Relaxed surfaces of YRuBBe (Pna21)

Miller indices refer to the conventional cell with roughly a = 6.0 Å, b = 6.5 Å, c = 5.4 Å. A slab's termination, or an adsorbate's site, needn't be the most stable one. Unless it was free, the lattice is the bulk crystal's, which may come from another functional.

A (110) slab (12 B, 12 Be, 12 Ru and 12 Y atoms), relaxed in r2SCAN:
48
Lattice="5.4954 0 0 0 8.8199 0 0 0 27.3335" pbc="T T F"
Y 1.332 1.155 7.67
Y 4.281 5.58 7.735
Ru 4.232 8.441 7.983
Be 2.293 3.634 8.516
B 0.405 3.537 8.581
Be 2.336 7.618 8.809
B 0.353 7.484 8.851
Ru 4.134 2.512 9.255
Ru 1.379 5.565 9.281
B 3.097 0.481 9.558
Be 5.163 0.398 9.703
B 3.134 4.362 10.124
Be 5.104 4.372 10.079
Y 1.432 2.386 10.801
Y 4.124 6.835 10.824
Ru 1.367 8.304 10.858
Y 4.126 1.055 12.139
Ru 4.087 3.922 12.067
Y 1.388 5.428 12.099
B 0.361 7.897 12.742
Be 2.359 7.913 12.926
B 0.358 2.907 13.293
Be 2.349 3.092 13.333
Ru 1.353 1.01 13.612
Ru 4.101 6.622 13.721
Be 5.097 4.539 14.001
B 3.106 4.724 14.041
Be 5.107 8.539 14.408
B 3.108 8.555 14.591
Y 4.136 2.203 15.235
Y 1.378 6.577 15.195
Ru 1.339 3.71 15.267
Y 1.376 0.796 16.51
Y 4.18 5.246 16.533
Ru 4.114 8.148 16.475
B 0.386 3.27 17.209
Be 2.357 3.26 17.255
Be 2.415 7.234 17.631
B 0.35 7.151 17.776
Ru 4.126 2.066 18.053
Ru 1.387 5.12 18.078
Be 5.084 0.013 18.524
B 3.101 0.148 18.482
Be 5.041 3.997 18.818
B 3.153 4.095 18.753
Ru 1.484 8.011 19.35
Y 1.534 2.052 19.599
Y 4.08 6.477 19.664

A (011) slab (12 B, 12 Be, 12 Ru and 12 Y atoms), relaxed in r2SCAN with the first 16 atoms held:
48
Lattice="6.095 0 0 0 8.4167 0 0 0 26.9322" pbc="T T F"
Y 0.019 3.823 11.812
Y 3.028 8.031 11.812
B 5.198 1.297 11.904
B 3.944 5.505 11.904
Ru 1.073 1.266 13.187
Ru 1.974 5.474 13.187
Be 3.795 4.116 13.349
Be 5.347 8.324 13.349
B 2.151 3.113 13.469
B 0.897 7.321 13.469
Ru 4.121 1.848 13.689
Ru 5.022 6.057 13.689
Be 2.3 1.888 15.057
Y 6.076 3.451 15.12
Be 0.748 6.097 15.057
Y 3.067 7.66 15.12
Y 2.777 3.39 7.682
Y 0.27 7.598 7.682
B 3.727 1.026 8.184
B 5.415 5.234 8.184
Be 5.338 3.446 8.992
Be 3.805 7.654 8.992
Ru 1.984 0.646 9.143
Ru 1.063 4.855 9.143
B 0.879 2.492 9.325
B 2.169 6.7 9.325
Ru 5.139 1.214 9.565
Ru 4.004 5.422 9.565
Be 0.808 1.275 10.97
Y 3.078 2.852 10.955
Be 2.239 5.483 10.97
Y 6.064 7.06 10.955
Y 6.062 0.234 15.953
B 3.911 1.869 16.017
Y 3.081 4.442 15.953
B 5.231 6.077 16.017
Ru 1.931 1.943 17.364
Ru 1.116 6.151 17.364
B 1.069 3.872 17.59
B 1.978 8.08 17.59
Ru 4.975 2.417 17.655
Ru 4.167 6.626 17.655
Be 3.661 0.529 17.808
Be 5.482 4.737 17.808
Be 0.432 2.833 19.075
Be 2.616 7.042 19.075
Y 3.176 4.034 19.199
Y 5.966 8.242 19.199

A (210) slab (16 B, 16 Be, 16 Ru and 16 Y atoms), relaxed in r2SCAN with the first 25 atoms held:
64
Lattice="5.4954 0 0 0 14.1321 0 0 0 27.3922" pbc="T T F"
Ru 1.364 2 11.494
Ru 1.364 8.373 11.825
Y 1.401 13.029 11.766
B 0.372 10.266 12.115
Be 5.122 6.883 12.177
Be 2.374 10.429 12.202
Y 1.401 4.782 12.331
B 3.12 6.85 12.358
B 0.372 1.037 13.149
Y 4.149 3.104 13.176
Be 2.374 1.003 13.33
Be 5.122 11.59 13.305
B 3.12 11.752 13.392
Y 4.149 8.989 13.741
Ru 4.112 13.646 13.682
Ru 4.112 5.886 14.013
Ru 1.364 10.381 14.243
Y 1.401 7.278 14.516
Ru 1.364 2.621 14.575
Be 5.122 1.132 14.926
B 0.372 4.514 14.864
Be 2.374 4.677 14.952
B 3.12 1.098 15.108
Y 1.401 13.162 15.081
B 0.372 9.417 15.898
Y 4.209 0.468 7.675
Be 2.304 12.435 7.772
B 0.387 12.517 7.945
Ru 4.225 11.402 8.256
Ru 4.223 3.056 8.803
Y 1.337 4.606 8.976
Ru 1.383 14.061 9.098
B 0.35 1.858 9.327
Be 2.333 2.025 9.363
Y 1.447 10.541 9.522
B 3.139 12.622 9.581
Be 5.123 12.718 9.663
Y 4.233 8.747 10.4
B 0.402 6.531 10.536
B 3.094 3.382 10.576
Be 2.275 6.697 10.579
Be 5.172 3.235 10.663
Ru 4.115 5.375 10.903
Y 4.109 0.656 11.031
Ru 4.116 11.562 11.297
Y 4.177 11.458 15.907
Be 2.356 9.343 15.995
Be 5.098 5.888 16.139
B 3.078 6.029 16.214
Ru 4.099 7.949 16.382
Y 4.143 3.339 16.603
Ru 4.088 0.098 16.78
Ru 1.402 4.738 16.763
Y 1.421 1.487 17.319
Ru 1.359 10.826 17.339
Be 2.343 12.867 17.523
Be 5.021 9.532 17.682
B 3.133 9.651 17.681
B 0.374 12.834 17.694
Y 1.509 7.445 17.854
B 3.139 14.117 18.698
Be 5.015 0.043 18.879
Y 4.069 11.613 19.244
Ru 1.484 13.297 19.413

A (120) slab (16 B, 16 Be, 16 Ru and 16 Y atoms), relaxed in r2SCAN with the first 23 atoms held:
64
Lattice="5.4954 0 0 0 13.7564 0 0 0 26.5227" pbc="T T F"
Ru 1.364 11.192 11.396
Ru 4.112 5.113 11.814
Be 5.122 7.154 11.84
Y 4.149 9.777 11.829
B 3.12 7.236 12.005
Y 4.149 13.084 12.081
B 0.372 1.469 12.586
Be 2.374 1.651 12.559
Be 5.122 3.242 12.745
B 3.12 3.424 12.718
Y 1.401 5.565 13.224
B 0.372 11.413 13.299
Y 1.401 8.872 13.475
Be 2.374 11.495 13.465
Ru 1.364 13.536 13.49
Ru 4.112 7.457 13.908
Ru 1.364 2.837 14.221
Ru 4.112 10.514 14.639
Y 4.149 1.422 14.654
Be 5.122 12.555 14.664
B 3.12 12.637 14.83
Y 4.149 4.729 14.906
Be 2.374 7.052 15.384
Y 1.348 11.683 7.817
Be 2.482 0.552 7.853
B 0.496 0.56 8.021
Ru 1.491 2.471 8.08
Ru 4.215 10.471 8.61
Ru 1.288 5.508 8.781
Y 4.136 4.367 8.884
Ru 4.23 13.533 8.937
Y 4.229 7.738 9.049
Be 5.114 1.795 9.087
B 3.096 1.801 9.254
B 0.359 9.777 9.725
Be 2.341 9.903 9.688
B 3.101 11.719 9.861
Be 5.194 11.68 10.008
Y 1.447 0.131 10.437
B 0.365 6.047 10.479
Be 2.446 6.124 10.568
Y 1.391 3.485 10.663
Ru 1.358 8.107 10.72
Ru 4.111 2.065 11.111
B 0.371 6.878 15.512
Be 5.093 8.659 15.648
B 3.105 8.88 15.675
Y 1.427 10.986 16.063
Y 1.337 0.573 16.196
B 0.424 3.118 16.178
Be 2.407 3.111 16.202
Ru 1.424 5.129 16.406
Ru 4.033 12.778 16.846
Ru 1.441 8.263 16.866
B 3.209 4.355 17.368
Ru 4.239 2.375 17.451
Be 5.122 4.387 17.454
Y 4.044 6.831 17.538
B 0.311 12.455 17.813
B 3.277 0.63 17.899
Y 4.173 10.182 17.852
Be 2.067 12.832 18.228
Be 5.119 0.382 18.394
Y 1.549 2.734 18.709

A (100) slab (8 B, 8 Be, 8 Ru and 8 Y atoms), relaxed in r2SCAN:
32
Lattice="5.4954 0 0 0 6.3751 0 0 0 26.5885" pbc="T T F"
Ru 4.183 0.908 7.878
Be 2.273 6.109 7.875
B 0.365 6.168 8.06
Y 1.431 2.209 8.596
Y 4.195 4.19 8.683
B 3.109 0.382 9.587
Be 5.117 0.344 9.703
Ru 1.346 5.181 9.752
Ru 4.113 2.065 10.694
B 0.349 3.568 10.818
Be 2.351 3.476 10.966
Y 1.428 0.931 11.749
Y 4.137 5.414 11.843
Be 5.132 2.891 12.511
B 3.128 2.799 12.64
Ru 1.37 4.381 12.834
Ru 4.117 1.193 13.754
B 0.38 5.986 13.948
Be 2.384 6.079 14.077
Y 1.389 2.226 14.745
Y 4.176 4.118 14.839
Be 5.099 0.289 15.622
B 3.097 0.38 15.771
Ru 1.366 5.252 15.895
Ru 4.094 1.994 16.836
Be 2.369 3.531 16.886
B 0.361 3.569 17.001
Y 1.447 1.003 17.906
Y 4.178 5.396 17.992
B 3.113 2.981 18.529
Be 5.021 2.921 18.714
Ru 1.436 4.096 18.71
